Relaxed structures from a DFT study of one Bi atom on free-standing monolayer 1H-WSe2 with two neighbouring empty Se columns

They can include metastable forms and reference structures, such as a clean host or a free molecule. Learned potentials proposed many of the starting structures, and made any amorphous part.

A slab (BiSe50W27, net moment 1 μB), relaxed in r2SCAN+rVV10:
78
Lattice="14.8463 8.5715 0 -14.8463 8.5715 0 0 0 17" pbc="T T F"
Se 4.096 4.228 6.498
Se -5.744 4.272 6.532
Se -7.46 7.136 6.52
Se -4.102 7.117 6.52
Se -0.809 7.101 6.533
Se 2.479 7.107 6.512
Se 5.806 7.142 6.504
Se 9.193 7.179 6.528
Se -9.118 9.971 6.5
Se -5.758 9.991 6.497
Se -2.43 10.011 6.504
Se 0.852 10.001 6.514
Se 4.13 10.019 6.518
Se 7.48 10.004 6.52
Se -7.396 12.859 6.49
Se -4.05 12.889 6.501
Se 5.751 12.874 6.535
Se -0.712 12.973 6.525
Se 2.408 12.964 6.548
Se 0.773 4.137 6.571
Se -2.404 4.181 6.576
Se -10.898 7.168 6.568
Se -12.632 9.822 6.576
Se 10.918 10.003 6.578
Se -2.192 15.851 6.574
W 5.778 5.215 8.149
W -7.428 10.943 8.146
W -7.421 5.234 8.186
W -4.092 5.214 8.197
W -0.805 5.197 8.225
W 2.467 5.186 8.174
W -9.134 8.09 8.182
W -5.775 8.084 8.167
W -2.454 8.096 8.178
W 0.841 8.083 8.178
W 4.138 8.088 8.165
W 7.479 8.09 8.169
W 10.873 8.104 8.215
W -10.784 10.892 8.158
W 9.139 10.941 8.19
W -4.092 10.964 8.153
W -0.778 10.985 8.168
W 2.471 10.984 8.184
W 5.795 10.952 8.181
W -5.722 13.815 8.155
W 4.078 13.836 8.206
W -2.389 13.856 8.169
W 0.825 14.066 8.214
W -2.249 2.315 8.276
W 0.622 2.251 8.262
W -12.638 7.949 8.257
W -0.513 16.471 8.304
Se 4.124 4.237 9.811
Se -5.757 4.273 9.848
Se -7.447 7.149 9.835
Se -4.114 7.144 9.839
Se 2.494 7.113 9.83
Se 5.802 7.125 9.814
Se 9.148 7.141 9.829
Se -9.097 10.002 9.813
Se -5.764 10.007 9.809
Se -2.444 10.025 9.825
Se 0.842 10.002 9.837
Se 4.132 10.003 9.834
Se 7.464 9.988 9.838
Se -7.4 12.853 9.804
Se -4.072 12.87 9.815
Se -0.742 12.934 9.836
Se 5.765 12.859 9.846
Se -2.442 4.237 9.889
Se 0.83 4.214 9.87
Se -0.809 7.144 9.854
Se -10.843 7.156 9.873
Se -12.451 9.906 9.858
Se 10.834 9.997 9.87
Se 2.407 12.939 9.858
Se -2.302 15.687 9.911
Bi -0.698 1.137 10.51

A slab (BiSe50W27, net moment 1 μB), relaxed in r2SCAN+rVV10:
78
Lattice="14.8463 8.5715 0 -14.8463 8.5715 0 0 0 17" pbc="T T F"
Se 0.779 4.449 6.724
Se 2.69 12.79 6.698
Se -5.712 4.329 6.839
Se 7.336 4.277 6.844
Se -2.427 4.431 6.778
Se -10.822 7.101 6.809
Se 5.791 7.129 6.834
Se -7.476 7.167 6.837
Se -4.136 7.233 6.834
Se 2.487 7.212 6.837
Se 9.103 7.156 6.841
Se -0.828 7.288 6.833
Se -9.222 9.992 6.846
Se -5.859 10.005 6.838
Se 4.214 9.985 6.827
Se 7.517 10.008 6.841
Se -2.459 10.119 6.845
Se 0.853 10.094 6.841
Se -4.275 12.795 6.752
Se 5.88 12.846 6.825
Se -2.514 15.621 6.819
Se 2.154 1.267 6.938
Se 4.019 4.245 6.853
Se 10.894 10.09 6.865
Se -0.684 13.102 6.88
Bi -0.658 0.588 8.5
W 3.95 2.323 8.5
W -2.304 2.693 8.5
W 0.612 2.802 8.5
W 5.695 5.227 8.5
W 9.026 5.216 8.5
W -7.374 5.26 8.5
W -4.082 5.332 8.5
W 2.401 5.308 8.5
W -0.821 5.383 8.5
W -12.53 7.645 8.5
W -9.169 8.082 8.5
W -5.823 8.119 8.5
W 4.17 8.108 8.5
W 7.457 8.092 8.5
W -2.489 8.211 8.5
W 0.842 8.194 8.5
W 10.746 8.153 8.5
W -7.529 10.937 8.5
W 2.576 10.944 8.5
W -4.194 10.975 8.5
W 5.856 10.95 8.5
W 9.165 10.999 8.5
W -0.785 11.076 8.5
W -2.756 13.664 8.5
W 1.313 13.659 8.5
W 4.22 13.77 8.5
W -0.635 15.144 8.5
Se 2.154 1.268 10.062
Se 4.019 4.245 10.147
Se 10.894 10.09 10.135
Se -0.684 13.101 10.12
Se -5.712 4.329 10.161
Se 7.335 4.277 10.157
Se -2.427 4.431 10.223
Se -10.822 7.101 10.191
Se 5.791 7.129 10.166
Se -7.476 7.167 10.163
Se -4.136 7.233 10.166
Se 2.487 7.212 10.163
Se 9.102 7.156 10.159
Se -0.828 7.288 10.167
Se -9.222 9.992 10.154
Se -5.859 10.005 10.162
Se 4.214 9.985 10.174
Se 7.517 10.008 10.159
Se -2.459 10.119 10.155
Se 0.853 10.095 10.159
Se -4.275 12.795 10.249
Se 5.88 12.846 10.175
Se -2.514 15.621 10.182
Se 0.779 4.449 10.276
Se 2.69 12.79 10.302
